Relaxed structures from a DFT study of these cases:
- a single Mo adatom on β-Si3N4(10-10) with 4.5 NH2 and 4.5 NH per nm²
- a 2-atom Mo cluster on β-Si3N4(10-10) with 4.5 NH2 and 4.5 NH per nm²
- a 3-atom Mo cluster on β-Si3N4(10-10) with 4.5 NH2 and 4.5 NH per nm²
- a 4-atom Mo cluster on β-Si3N4(10-10) with 4.5 NH2 and 4.5 NH per nm²
- a 5-atom Mo cluster on β-Si3N4(10-10) with 4.5 NH2 and 4.5 NH per nm²
- a 6-atom Mo cluster on β-Si3N4(10-10) with 4.5 NH2 and 4.5 NH per nm²

They can include metastable forms and reference structures, such as a clean host or a free molecule. Learned potentials proposed many of the starting structures, and made any amorphous part.

A slab (H30Mo4N54Si36), relaxed in r2SCAN+rVV10 with the first 48 atoms held:
124
Lattice="11.5584 0 0 -1.5723 11.451 0 0 0 27.6" pbc="T T F"
H 10.956 0.417 2
H 8.768 2.326 2
H 6.58 4.234 2
H 4.391 6.142 2
H 2.203 8.051 2
H 0.014 9.96 2
H 4.838 0.961 3.159
H 2.649 2.87 3.159
H 0.461 4.778 3.159
H 9.831 6.686 3.159
H 7.642 8.595 3.159
H 5.454 10.504 3.159
Si 10.872 0.317 3.477
Si 8.683 2.225 3.477
Si 6.495 4.134 3.477
Si 4.306 6.042 3.477
Si 2.118 7.951 3.477
Si -0.071 9.859 3.477
N 5.232 0.477 3.956
N 9.247 0.663 3.975
N 3.044 2.386 3.956
N 7.058 2.571 3.975
N 0.855 4.294 3.956
N 4.87 4.48 3.975
N 10.225 6.203 3.956
N 2.681 6.388 3.975
N 8.037 8.111 3.956
N 0.493 8.297 3.975
N 5.848 10.02 3.956
N 9.863 10.205 3.975
N 0.355 1.511 4.179
N 9.725 3.42 4.179
N 7.536 5.328 4.179
N 5.348 7.237 4.179
N 3.159 9.145 4.179
N 0.971 11.054 4.179
Si 1.998 1.186 4.629
Si -0.19 3.095 4.629
Si 9.18 5.004 4.629
Si 6.991 6.912 4.629
Si 4.803 8.82 4.629
Si 2.614 10.729 4.629
Si 6.138 1.516 4.997
Si 3.95 3.425 4.997
Si 1.761 5.333 4.997
Si -0.427 7.242 4.997
Si 8.943 9.15 4.997
Si 6.754 11.059 4.997
N 2.872 4.409 5.944
N 0.698 6.328 5.931
N 10.055 8.226 5.936
N 7.867 10.137 5.947
N 7.255 0.606 5.957
N 5.07 2.51 5.957
N 7.082 6.999 6.35
N 2.113 1.276 6.362
N -0.055 3.201 6.36
N 9.286 5.095 6.356
N 4.907 8.908 6.36
N 2.719 10.812 6.362
Si 3.232 0.357 7.32
Si 1.051 2.266 7.32
Si 10.416 4.163 7.29
Si 8.206 6.09 7.292
Si 6.031 7.995 7.314
Si 3.846 9.901 7.318
Si 0.838 6.48 7.648
Si 7.384 0.737 7.692
Si 5.196 2.645 7.69
Si 3.002 4.553 7.665
Si 10.184 8.376 7.655
Si 7.995 10.264 7.675
N 2.461 6.137 8.112
N 0.276 8.055 8.09
N 9.639 9.938 8.139
N 9.025 0.386 8.157
N 6.836 2.319 8.206
N 4.628 4.223 8.153
N 4.132 1.445 8.293
N 9.511 3.13 8.332
N 1.911 3.387 8.295
N -0.291 5.315 8.31
N 9.166 7.133 8.259
N 6.964 9.047 8.289
N 4.758 10.978 8.291
N 0.154 1.242 8.39
N 7.312 5.069 8.361
N 5.142 6.975 8.399
N 2.952 8.873 8.403
N 0.76 10.787 8.408
H 10.476 5.944 8.578
Si 1.313 9.21 8.848
Si 10.068 1.577 8.857
Si 7.912 3.529 8.86
Si 5.688 5.394 8.862
Si 3.509 7.292 8.867
Si -0.889 11.118 8.87
H 4.281 1.151 9.248
H 4.909 10.682 9.246
H 2.07 3.097 9.254
H 9.002 7.114 9.277
H 7.088 8.777 9.258
Mo 0.052 5.055 10.511
N 9.826 1.497 10.562
N 7.983 3.57 10.62
N 5.645 5.111 10.56
N 3.343 7.099 10.559
N 1.15 8.979 10.604
N -1.087 10.917 10.553
H 2.631 6.465 10.932
H 9.972 0.575 10.952
H 8.311 2.655 10.951
H 7.051 3.795 10.979
H 4.729 5.024 10.977
H 2.065 8.75 10.996
H 0.763 9.818 11.032
H 10.077 10.071 10.959
H 10.405 2.167 11.076
H 6.23 5.727 11.125
H 0.715 0.171 11.236
H 4.121 7.228 11.186
Mo -0.185 7.173 11.394
Mo 9.535 5.079 11.501
Mo 9.161 7.277 11.881

A slab (H30Mo4N54Si36, net moment 2 μB), relaxed in r2SCAN+rVV10 with the first 48 atoms held:
124
Lattice="11.5584 0 0 -1.5723 11.451 0 0 0 27.6" pbc="T T F"
H 10.956 0.417 2
H 8.768 2.326 2
H 6.58 4.234 2
H 4.391 6.142 2
H 2.203 8.051 2
H 0.014 9.96 2
H 4.838 0.961 3.159
H 2.649 2.87 3.159
H 0.461 4.778 3.159
H 9.831 6.686 3.159
H 7.642 8.595 3.159
H 5.454 10.504 3.159
Si 10.872 0.317 3.477
Si 8.683 2.225 3.477
Si 6.495 4.134 3.477
Si 4.306 6.042 3.477
Si 2.118 7.951 3.477
Si -0.071 9.859 3.477
N 5.232 0.477 3.956
N 9.247 0.663 3.975
N 3.044 2.386 3.956
N 7.058 2.571 3.975
N 0.855 4.294 3.956
N 4.87 4.48 3.975
N 10.225 6.203 3.956
N 2.681 6.388 3.975
N 8.037 8.111 3.956
N 0.493 8.297 3.975
N 5.848 10.02 3.956
N 9.863 10.205 3.975
N 0.355 1.511 4.179
N 9.725 3.42 4.179
N 7.536 5.328 4.179
N 5.348 7.237 4.179
N 3.159 9.145 4.179
N 0.971 11.054 4.179
Si 1.998 1.186 4.629
Si -0.19 3.095 4.629
Si 9.18 5.004 4.629
Si 6.991 6.912 4.629
Si 4.803 8.82 4.629
Si 2.614 10.729 4.629
Si 6.138 1.516 4.997
Si 3.95 3.425 4.997
Si 1.761 5.333 4.997
Si -0.427 7.242 4.997
Si 8.943 9.15 4.997
Si 6.754 11.059 4.997
N 7.249 0.598 5.938
N 5.061 2.502 5.945
N 10.054 8.226 5.941
N 7.868 10.137 5.933
N 2.877 4.418 5.956
N 0.69 6.325 5.954
N 2.103 1.27 6.358
N -0.081 3.176 6.359
N 9.297 5.088 6.356
N 7.114 7.006 6.36
N 4.927 8.925 6.365
N 2.728 10.83 6.358
Si 3.225 0.358 7.316
Si 1.04 2.259 7.315
Si 10.412 4.166 7.314
Si 8.224 6.064 7.303
Si 6.028 7.983 7.302
Si 3.832 9.905 7.306
Si 8.01 10.285 7.65
Si 7.385 0.735 7.662
Si 5.192 2.626 7.672
Si 3.003 4.542 7.69
Si 0.818 6.452 7.687
Si 10.195 8.366 7.658
N 9.036 0.412 8.069
N 6.834 2.3 8.131
N 0.251 8.03 8.15
N 9.636 9.942 8.111
N 4.643 4.194 8.159
N 2.451 6.118 8.197
N 4.178 1.396 8.281
N 1.954 3.329 8.293
N -0.25 5.254 8.293
N 5.124 6.942 8.338
N 9.111 7.175 8.293
N 2.917 8.862 8.329
N 7.025 9.004 8.34
N 4.823 10.917 8.325
N 0.142 1.232 8.395
N 9.502 3.144 8.383
N 7.325 5.056 8.38
N 0.755 10.788 8.39
H 7.756 8.312 8.631
Si 10.061 1.574 8.831
Si 7.861 3.485 8.865
Si 5.68 5.388 8.856
Si 3.519 7.333 8.855
Si 1.306 9.208 8.86
H 5.434 10.268 8.857
Si -0.879 11.101 8.864
H -0.086 4.949 9.242
H 9.35 6.822 9.212
H 4.237 1.184 9.276
H 2.079 3.054 9.257
N -1.054 10.858 10.542
N 9.895 1.428 10.592
N 7.709 3.343 10.557
N 5.423 5.318 10.555
N 3.496 7.339 10.614
N 1.243 8.932 10.556
Mo 6.869 9.168 10.767
Mo 4.65 11.152 10.783
H 2.536 7.506 10.931
H 0.31 8.975 10.945
H 9.681 10.41 10.941
H 10.787 1.161 11.004
H 9.565 2.315 10.975
H 7.277 2.525 10.989
H 5.514 4.406 10.98
H 3.865 6.445 10.951
H 5.929 6.013 11.106
H 1.861 9.539 11.1
H 7.774 4.135 11.177
H -0.38 11.154 11.231
Mo 6.811 11.331 11.421
Mo 4.765 9.001 11.506

A slab (H30Mo4N54Si36), relaxed in r2SCAN+rVV10 with the first 48 atoms held:
124
Lattice="11.5584 0 0 -1.5723 11.451 0 0 0 27.6" pbc="T T F"
H 10.956 0.417 2
H 8.768 2.326 2
H 6.58 4.234 2
H 4.391 6.142 2
H 2.203 8.051 2
H 0.014 9.96 2
H 4.838 0.961 3.159
H 2.649 2.87 3.159
H 0.461 4.778 3.159
H 9.831 6.686 3.159
H 7.642 8.595 3.159
H 5.454 10.504 3.159
Si 10.872 0.317 3.477
Si 8.683 2.225 3.477
Si 6.495 4.134 3.477
Si 4.306 6.042 3.477
Si 2.118 7.951 3.477
Si -0.071 9.859 3.477
N 5.232 0.477 3.956
N 9.247 0.663 3.975
N 3.044 2.386 3.956
N 7.058 2.571 3.975
N 0.855 4.294 3.956
N 4.87 4.48 3.975
N 10.225 6.203 3.956
N 2.681 6.388 3.975
N 8.037 8.111 3.956
N 0.493 8.297 3.975
N 5.848 10.02 3.956
N 9.863 10.205 3.975
N 0.355 1.511 4.179
N 9.725 3.42 4.179
N 7.536 5.328 4.179
N 5.348 7.237 4.179
N 3.159 9.145 4.179
N 0.971 11.054 4.179
Si 1.998 1.186 4.629
Si -0.19 3.095 4.629
Si 9.18 5.004 4.629
Si 6.991 6.912 4.629
Si 4.803 8.82 4.629
Si 2.614 10.729 4.629
Si 6.138 1.516 4.997
Si 3.95 3.425 4.997
Si 1.761 5.333 4.997
Si -0.427 7.242 4.997
Si 8.943 9.15 4.997
Si 6.754 11.059 4.997
N 2.869 4.406 5.939
N 0.692 6.329 5.92
N 10.055 8.223 5.935
N 7.865 10.133 5.948
N 7.258 0.604 5.958
N 5.071 2.511 5.955
N 2.111 1.271 6.359
N -0.072 3.182 6.357
N 9.312 5.131 6.367
N 7.092 7.01 6.36
N 4.896 8.906 6.361
N 2.711 10.808 6.364
Si 3.229 0.358 7.322
Si 1.047 2.258 7.311
Si 10.406 4.166 7.293
Si 8.212 6.09 7.31
Si 6.023 7.997 7.318
Si 3.84 9.902 7.323
Si 0.86 6.489 7.623
Si 10.206 8.384 7.648
Si 7.39 0.744 7.694
Si 5.205 2.649 7.689
Si 3.017 4.553 7.656
Si 7.998 10.27 7.674
N 4.635 4.229 8.149
N 2.476 6.143 8.078
N 0.303 8.068 8.052
N 9.644 9.937 8.118
N 9.029 0.388 8.17
N 6.84 2.322 8.203
N 4.139 1.445 8.29
N 9.5 3.145 8.343
N 1.941 3.363 8.293
N -0.142 5.209 8.277
N 9.198 7.124 8.319
N 6.986 9.033 8.287
N 4.769 10.975 8.286
N 0.147 1.247 8.386
N 7.297 5.074 8.358
N 5.13 6.994 8.412
N 2.95 8.891 8.433
N 0.751 10.803 8.42
H 0.501 4.58 8.78
Si 10.064 1.594 8.869
Si 7.901 3.542 8.895
Si 5.679 5.41 8.876
Si 3.491 7.295 8.87
Si 1.303 9.227 8.866
Si -0.905 11.123 8.872
H 8.653 7.479 9.113
H 2.166 3.021 9.218
H 4.269 1.171 9.254
H 6.864 8.971 9.291
H 4.788 10.785 9.278
Mo 10.432 6.073 10.069
N 3.248 6.992 10.531
N -1.198 10.937 10.54
N 9.833 1.585 10.571
N 5.615 5.151 10.57
N 1.109 9.093 10.631
N 7.828 3.534 10.655
H 2.399 6.519 10.85
H 6.863 3.708 10.95
H 10.1 10.031 10.942
H 10.1 0.717 11.018
H 10.309 2.364 11.031
H 8.175 2.634 10.999
H 4.69 5.228 10.969
H 1.98 8.741 11.028
H 0.897 10.001 11.035
H 6.273 5.712 11.119
H 0.716 0.128 11.239
H 3.845 7.31 11.277
Mo 9.215 5.125 11.638
Mo -0.356 7.467 11.614
Mo 9.103 7.264 12.35

A slab (H30Mo4N54Si36, net moment 2 μB), relaxed in r2SCAN+rVV10 with the first 48 atoms held:
124
Lattice="11.5584 0 0 -1.5723 11.451 0 0 0 27.6" pbc="T T F"
H 10.956 0.417 2
H 8.768 2.326 2
H 6.58 4.234 2
H 4.391 6.142 2
H 2.203 8.051 2
H 0.014 9.96 2
H 4.838 0.961 3.159
H 2.649 2.87 3.159
H 0.461 4.778 3.159
H 9.831 6.686 3.159
H 7.642 8.595 3.159
H 5.454 10.504 3.159
Si 10.872 0.317 3.477
Si 8.683 2.225 3.477
Si 6.495 4.134 3.477
Si 4.306 6.042 3.477
Si 2.118 7.951 3.477
Si -0.071 9.859 3.477
N 5.232 0.477 3.956
N 9.247 0.663 3.975
N 3.044 2.386 3.956
N 7.058 2.571 3.975
N 0.855 4.294 3.956
N 4.87 4.48 3.975
N 10.225 6.203 3.956
N 2.681 6.388 3.975
N 8.037 8.111 3.956
N 0.493 8.297 3.975
N 5.848 10.02 3.956
N 9.863 10.205 3.975
N 0.355 1.511 4.179
N 9.725 3.42 4.179
N 7.536 5.328 4.179
N 5.348 7.237 4.179
N 3.159 9.145 4.179
N 0.971 11.054 4.179
Si 1.998 1.186 4.629
Si -0.19 3.095 4.629
Si 9.18 5.004 4.629
Si 6.991 6.912 4.629
Si 4.803 8.82 4.629
Si 2.614 10.729 4.629
Si 6.138 1.516 4.997
Si 3.95 3.425 4.997
Si 1.761 5.333 4.997
Si -0.427 7.242 4.997
Si 8.943 9.15 4.997
Si 6.754 11.059 4.997
N 7.24 0.591 5.948
N 5.061 2.504 5.946
N 2.884 4.429 5.932
N 0.687 6.316 5.95
N 10.058 8.232 5.955
N 7.874 10.132 5.957
N 2.137 1.288 6.35
N -0.05 3.236 6.354
N 9.299 5.108 6.363
N 7.086 6.988 6.356
N 4.9 8.887 6.356
N 2.725 10.803 6.352
Si 3.228 0.332 7.3
Si 1.021 2.244 7.269
Si 10.391 4.146 7.314
Si 8.201 6.063 7.312
Si 6.019 7.97 7.313
Si 3.835 9.875 7.309
Si 3.013 4.561 7.645
Si 7.36 0.719 7.68
Si 5.186 2.628 7.671
Si 0.806 6.444 7.673
Si 10.164 8.356 7.687
Si 7.981 10.266 7.694
N 8.981 0.379 8.136
N 4.622 4.206 8.124
N 0.098 1.178 8.227
N 6.798 2.294 8.176
N 2.433 6.108 8.151
N 0.237 7.999 8.151
N 9.616 9.911 8.239
N 4.102 1.435 8.299
N 9.482 3.102 8.319
N 1.976 3.307 8.294
N 9.161 7.098 8.303
N 6.952 9.027 8.286
N 0.75 10.741 8.341
N 4.725 10.964 8.287
N 7.309 5.037 8.378
N -0.209 5.182 8.376
N 5.132 6.946 8.401
N 2.936 8.845 8.374
H 2.62 2.68 8.801
Si -0.862 11.146 8.842
Si 10.063 1.536 8.872
Si 7.887 3.46 8.877
Si 5.683 5.356 8.864
Si 3.502 7.283 8.889
Si 1.305 9.176 8.851
H 10.687 5.655 8.995
H 4.388 1.043 9.188
H 8.782 7.263 9.226
H 6.785 8.999 9.282
H 4.805 10.734 9.267
Mo 0.942 3.994 10.167
N 10.15 1.264 10.524
N 5.596 5.011 10.54
N 7.959 3.235 10.567
N 3.426 7.159 10.595
N 1.175 9.031 10.56
N -0.753 11.31 10.598
H 0.524 8.333 10.898
H 9.274 1.48 10.99
H 8.809 3.519 11.04
H 4.692 4.842 10.98
H 2.73 6.532 11.003
H 4.31 6.986 11.049
H 2.06 8.862 11.027
H 0.052 10.79 10.953
H 7.134 3.441 11.107
H 9.964 10.973 11.06
H 6.239 5.442 11.189
Mo 0.359 2.09 11.319
Mo 2.925 2.711 11.558
H -0.421 3.857 11.593
Mo 1.544 3.885 12.588

A slab (H30Mo4N54Si36, net moment 2 μB), relaxed in PBEsol with the first 48 atoms held:
124
Lattice="11.5584 0 0 -1.5723 11.451 0 0 0 27.6" pbc="T T F"
H 10.956 0.417 2
H 8.768 2.326 2
H 6.58 4.234 2
H 4.391 6.142 2
H 2.203 8.051 2
H 0.014 9.96 2
H 4.838 0.961 3.159
H 2.649 2.87 3.159
H 0.461 4.778 3.159
H 9.831 6.686 3.159
H 7.642 8.595 3.159
H 5.454 10.504 3.159
Si 10.872 0.317 3.477
Si 8.683 2.225 3.477
Si 6.495 4.134 3.477
Si 4.306 6.042 3.477
Si 2.118 7.951 3.477
Si -0.071 9.859 3.477
N 5.232 0.477 3.956
N 9.247 0.663 3.975
N 3.044 2.386 3.956
N 7.058 2.571 3.975
N 0.855 4.294 3.956
N 4.87 4.48 3.975
N 10.225 6.203 3.956
N 2.681 6.388 3.975
N 8.037 8.111 3.956
N 0.493 8.297 3.975
N 5.848 10.02 3.956
N 9.863 10.205 3.975
N 0.355 1.511 4.179
N 9.725 3.42 4.179
N 7.536 5.328 4.179
N 5.348 7.237 4.179
N 3.159 9.145 4.179
N 0.971 11.054 4.179
Si 1.998 1.186 4.629
Si -0.19 3.095 4.629
Si 9.18 5.004 4.629
Si 6.991 6.912 4.629
Si 4.803 8.82 4.629
Si 2.614 10.729 4.629
Si 6.138 1.516 4.997
Si 3.95 3.425 4.997
Si 1.761 5.333 4.997
Si -0.427 7.242 4.997
Si 8.943 9.15 4.997
Si 6.754 11.059 4.997
N 7.25 0.599 5.946
N 10.058 8.23 5.946
N 7.868 10.136 5.94
N 5.063 2.506 5.953
N 2.881 4.423 5.963
N 0.693 6.329 5.961
N 2.106 1.272 6.364
N -0.076 3.176 6.366
N 9.306 5.091 6.362
N 7.124 7.01 6.365
N 4.937 8.934 6.369
N 2.732 10.836 6.362
Si 3.232 0.365 7.329
Si 1.051 2.266 7.33
Si 10.423 4.174 7.327
Si 8.235 6.071 7.313
Si 6.041 7.992 7.312
Si 3.842 9.915 7.314
Si 7.393 0.74 7.676
Si 5.196 2.631 7.685
Si 3.012 4.552 7.702
Si 0.826 6.461 7.699
Si 10.207 8.376 7.666
Si 8.017 10.288 7.662
N 9.051 0.423 8.068
N 6.841 2.308 8.144
N 9.648 9.953 8.116
N 4.651 4.201 8.184
N 2.46 6.128 8.212
N 0.261 8.04 8.172
N 4.184 1.4 8.307
N 1.958 3.341 8.317
N -0.248 5.265 8.319
N 5.134 6.948 8.346
N 9.115 7.187 8.317
N 2.924 8.87 8.335
N 0.16 1.245 8.435
N 9.515 3.155 8.409
N 7.338 5.064 8.402
N 7.048 8.996 8.367
N 0.763 10.799 8.415
N 4.836 10.917 8.353
H 7.809 8.284 8.625
Si 10.071 1.578 8.854
Si 7.87 3.49 8.889
Si 5.691 5.399 8.884
Si 3.532 7.346 8.876
Si 1.32 9.22 8.89
H 5.469 10.246 8.877
Si -0.873 11.104 8.894
H 0.001 4.891 9.235
H 9.432 6.774 9.198
H 4.294 1.143 9.3
H 2.166 2.998 9.255
N 9.873 1.428 10.618
N 7.708 3.32 10.587
N 5.441 5.365 10.592
N 3.507 7.357 10.638
N 1.291 8.964 10.597
N -1.06 10.799 10.569
Mo 6.872 9.172 10.725
Mo 4.675 11.148 10.737
H 2.531 7.553 10.947
H 9.598 10.433 10.93
H 9.461 2.314 10.966
H 7.256 2.478 10.989
H 5.583 4.46 11.044
H 3.887 6.448 10.971
H 0.36 9.135 10.993
H 10.777 1.224 11.063
H 5.941 6.11 11.106
H 1.982 9.566 11.086
H 7.782 4.104 11.232
H -0.478 11.226 11.288
Mo 6.816 11.32 11.366
Mo 4.782 9.013 11.45

A slab (H30Mo4N54Si36, net moment 2 μB), relaxed in rev-vdW-DF2 with the first 48 atoms held:
124
Lattice="11.5584 0 0 -1.5723 11.451 0 0 0 27.6" pbc="T T F"
H 10.956 0.417 2
H 8.768 2.326 2
H 6.58 4.234 2
H 4.391 6.142 2
H 2.203 8.051 2
H 0.014 9.96 2
H 4.838 0.961 3.159
H 2.649 2.87 3.159
H 0.461 4.778 3.159
H 9.831 6.686 3.159
H 7.642 8.595 3.159
H 5.454 10.504 3.159
Si 10.872 0.317 3.477
Si 8.683 2.225 3.477
Si 6.495 4.134 3.477
Si 4.306 6.042 3.477
Si 2.118 7.951 3.477
Si -0.071 9.859 3.477
N 5.232 0.477 3.956
N 9.247 0.663 3.975
N 3.044 2.386 3.956
N 7.058 2.571 3.975
N 0.855 4.294 3.956
N 4.87 4.48 3.975
N 10.225 6.203 3.956
N 2.681 6.388 3.975
N 8.037 8.111 3.956
N 0.493 8.297 3.975
N 5.848 10.02 3.956
N 9.863 10.205 3.975
N 0.355 1.511 4.179
N 9.725 3.42 4.179
N 7.536 5.328 4.179
N 5.348 7.237 4.179
N 3.159 9.145 4.179
N 0.971 11.054 4.179
Si 1.998 1.186 4.629
Si -0.19 3.095 4.629
Si 9.18 5.004 4.629
Si 6.991 6.912 4.629
Si 4.803 8.82 4.629
Si 2.614 10.729 4.629
Si 6.138 1.516 4.997
Si 3.95 3.425 4.997
Si 1.761 5.333 4.997
Si -0.427 7.242 4.997
Si 8.943 9.15 4.997
Si 6.754 11.059 4.997
N 7.251 0.6 5.949
N 7.869 10.139 5.944
N 5.063 2.504 5.956
N 2.878 4.42 5.966
N 0.691 6.326 5.965
N 10.055 8.228 5.952
N 2.103 1.27 6.367
N -0.081 3.176 6.369
N 9.297 5.088 6.366
N 7.115 7.005 6.37
N 4.926 8.925 6.376
N 2.728 10.83 6.368
Si 3.233 0.367 7.337
Si 1.049 2.268 7.334
Si 10.421 4.175 7.333
Si 8.234 6.073 7.324
Si 6.037 7.992 7.323
Si 3.84 9.916 7.328
Si 7.397 0.747 7.682
Si 5.203 2.639 7.689
Si 3.016 4.557 7.708
Si 0.831 6.465 7.705
Si 10.209 8.38 7.675
Si 8.022 10.299 7.668
N 9.053 0.43 8.093
N 9.653 9.96 8.133
N 6.85 2.318 8.153
N 4.66 4.213 8.178
N 2.469 6.138 8.215
N 0.269 8.049 8.168
N 4.19 1.405 8.309
N 1.964 3.342 8.318
N -0.242 5.267 8.319
N 9.122 7.188 8.32
N 0.162 1.252 8.446
N 9.521 3.165 8.433
N 7.344 5.077 8.431
N 5.147 6.964 8.394
N 2.936 8.883 8.383
N 7.036 9.016 8.372
N 0.772 10.808 8.441
N 4.835 10.928 8.357
H 7.772 8.317 8.668
Si 10.076 1.589 8.879
Si 7.874 3.498 8.912
Si 5.694 5.401 8.907
Si 3.534 7.348 8.907
Si 1.319 9.223 8.91
H 5.455 10.273 8.895
Si -0.866 11.115 8.913
H 9.36 6.832 9.249
H 4.247 1.191 9.313
H 2.082 3.068 9.293
H -0.085 4.961 9.279
N 7.712 3.335 10.612
N 5.42 5.31 10.614
N 1.236 8.924 10.613
N -1.056 10.85 10.596
N 9.896 1.431 10.65
N 3.492 7.335 10.676
Mo 6.86 9.17 10.811
Mo 4.655 11.15 10.837
H 9.545 2.324 11.029
H 7.263 2.507 11.033
H 5.503 4.381 11.027
H 3.859 6.427 11.012
H 2.518 7.508 10.983
H 0.287 8.974 10.988
H 9.659 10.406 10.985
H 10.801 1.178 11.07
H 7.786 4.124 11.248
H 5.946 5.995 11.175
H 1.852 9.537 11.172
H -0.402 11.178 11.302
Mo 4.762 9.001 11.548
Mo 6.812 11.327 11.463

A slab (H30Mo4N54Si36), relaxed in PBEsol with the first 48 atoms held:
124
Lattice="11.5584 0 0 -1.5723 11.451 0 0 0 27.6" pbc="T T F"
H 10.956 0.417 2
H 8.768 2.326 2
H 6.58 4.234 2
H 4.391 6.142 2
H 2.203 8.051 2
H 0.014 9.96 2
H 4.838 0.961 3.159
H 2.649 2.87 3.159
H 0.461 4.778 3.159
H 9.831 6.686 3.159
H 7.642 8.595 3.159
H 5.454 10.504 3.159
Si 10.872 0.317 3.477
Si 8.683 2.225 3.477
Si 6.495 4.134 3.477
Si 4.306 6.042 3.477
Si 2.118 7.951 3.477
Si -0.071 9.859 3.477
N 5.232 0.477 3.956
N 9.247 0.663 3.975
N 3.044 2.386 3.956
N 7.058 2.571 3.975
N 0.855 4.294 3.956
N 4.87 4.48 3.975
N 10.225 6.203 3.956
N 2.681 6.388 3.975
N 8.037 8.111 3.956
N 0.493 8.297 3.975
N 5.848 10.02 3.956
N 9.863 10.205 3.975
N 0.355 1.511 4.179
N 9.725 3.42 4.179
N 7.536 5.328 4.179
N 5.348 7.237 4.179
N 3.159 9.145 4.179
N 0.971 11.054 4.179
Si 1.998 1.186 4.629
Si -0.19 3.095 4.629
Si 9.18 5.004 4.629
Si 6.991 6.912 4.629
Si 4.803 8.82 4.629
Si 2.614 10.729 4.629
Si 6.138 1.516 4.997
Si 3.95 3.425 4.997
Si 1.761 5.333 4.997
Si -0.427 7.242 4.997
Si 8.943 9.15 4.997
Si 6.754 11.059 4.997
N 2.873 4.409 5.944
N 0.694 6.331 5.925
N 10.053 8.223 5.943
N 7.26 0.608 5.967
N 5.074 2.516 5.963
N 7.866 10.135 5.957
N 2.119 1.273 6.366
N -0.065 3.184 6.362
N 9.317 5.137 6.37
N 7.094 7.013 6.364
N 4.897 8.906 6.367
N 2.713 10.806 6.371
Si 3.238 0.364 7.337
Si 1.056 2.263 7.322
Si 10.414 4.173 7.301
Si 8.22 6.099 7.32
Si 6.03 8.003 7.33
Si 3.848 9.908 7.337
Si 0.869 6.496 7.634
Si 7.397 0.755 7.708
Si 5.214 2.657 7.703
Si 3.029 4.564 7.664
Si 10.212 8.391 7.66
Si 8.004 10.275 7.688
N 0.318 8.084 8.044
N 2.492 6.158 8.079
N 9.653 9.947 8.135
N 9.036 0.394 8.192
N 6.849 2.334 8.225
N 4.645 4.239 8.169
N 4.137 1.46 8.317
N 1.941 3.379 8.32
N -0.109 5.193 8.292
N 9.212 7.124 8.341
N 6.993 9.035 8.309
N 4.768 10.988 8.309
N 0.161 1.256 8.413
N 9.507 3.148 8.35
N 7.304 5.086 8.374
N 5.141 7.008 8.444
N 2.965 8.905 8.473
N 0.764 10.815 8.456
H 0.593 4.524 8.708
Si 10.073 1.603 8.896
Si 7.917 3.559 8.922
Si 5.691 5.421 8.908
Si 3.498 7.301 8.902
Si 1.308 9.23 8.891
Si -0.897 11.13 8.906
H 2.24 2.979 9.212
H 8.676 7.462 9.167
H 4.349 1.113 9.253
H 6.907 8.934 9.323
H 4.853 10.738 9.293
Mo 10.447 6.057 10.025
N 9.84 1.619 10.604
N 5.646 5.166 10.612
N 3.229 6.952 10.559
N -1.211 10.934 10.578
N 7.839 3.553 10.688
N 1.087 9.074 10.66
H 2.331 6.513 10.839
H 10.31 2.437 11.035
H 8.19 2.636 11.025
H 6.857 3.756 10.969
H 4.713 5.308 11.007
H 10.098 10.004 10.971
H 10.156 0.758 11.06
H 6.339 5.735 11.135
H 1.973 8.73 11.06
H 0.85 9.991 11.059
H 0.729 0.118 11.285
H 3.771 7.321 11.337
Mo 9.231 5.112 11.604
Mo -0.342 7.454 11.573
Mo 9.113 7.256 12.294
